Relaxed surfaces of SrCaO2 (I41/amd)

Miller indices refer to the conventional cell with roughly a = 5.0 Å, c = 10.1 Å. A slab's termination, or an adsorbate's site, needn't be the most stable one. Unless it was free, the lattice is the bulk crystal's, which may come from another functional.

A (001) slab (6 Ca, 12 O and 6 Sr atoms), relaxed in r2SCAN:
24
Lattice="4.9999 0 0 0 4.9999 0 0 0 28.0075" pbc="T T F"
Sr 0 3.75 7.724
O 2.5 3.75 7.799
O 0 1.25 7.945
Ca 2.5 1.25 7.916
O 2.5 1.25 10.185
Ca 0 1.25 10.272
O 0 3.75 10.344
Sr 2.5 3.75 10.29
O 0 1.25 12.662
Sr 2.5 1.25 12.769
Ca 0 3.75 12.755
O 2.5 3.75 12.877
O 0 3.75 15.131
Sr 0 1.25 15.238
O 2.5 1.25 15.345
Ca 2.5 3.75 15.253
Ca 2.5 1.25 17.735
Sr 0 3.75 17.717
O 2.5 3.75 17.664
O 0 1.25 17.822
Ca 0 1.25 20.091
O 2.5 1.25 20.062
O 0 3.75 20.208
Sr 2.5 3.75 20.284

A (100) slab (10 Ca, 20 O and 10 Sr atoms), relaxed in r2SCAN:
40
Lattice="4.9999 0 0 0 9.9265 0 0 0 25.3998" pbc="T T F"
Sr 3.75 1.282 7.664
Sr 1.25 8.645 7.664
O 1.25 1.349 7.812
Ca 1.25 3.76 7.816
O 3.75 3.815 7.762
O 1.25 6.111 7.762
Ca 3.75 6.166 7.816
O 3.75 8.578 7.812
Ca 1.25 1.229 10.165
O 3.75 1.153 10.155
O 1.25 3.64 10.207
Sr 3.75 3.704 10.226
Sr 1.25 6.223 10.226
O 3.75 6.287 10.207
Ca 3.75 8.698 10.165
O 1.25 8.774 10.155
Sr 3.75 1.229 12.7
O 1.25 1.333 12.7
Ca 1.25 3.717 12.7
O 3.75 3.815 12.7
O 1.25 6.112 12.7
Ca 3.75 6.21 12.7
O 3.75 8.594 12.7
Sr 1.25 8.698 12.7
Ca 1.25 1.229 15.234
O 3.75 1.153 15.245
O 1.25 3.64 15.193
Sr 3.75 3.704 15.174
Sr 1.25 6.223 15.174
O 3.75 6.287 15.193
Ca 3.75 8.698 15.234
O 1.25 8.774 15.245
O 1.25 1.349 17.588
Ca 1.25 3.76 17.583
O 3.75 3.815 17.638
O 1.25 6.111 17.638
Ca 3.75 6.166 17.583
O 3.75 8.578 17.588
Sr 3.75 1.282 17.735
Sr 1.25 8.645 17.735
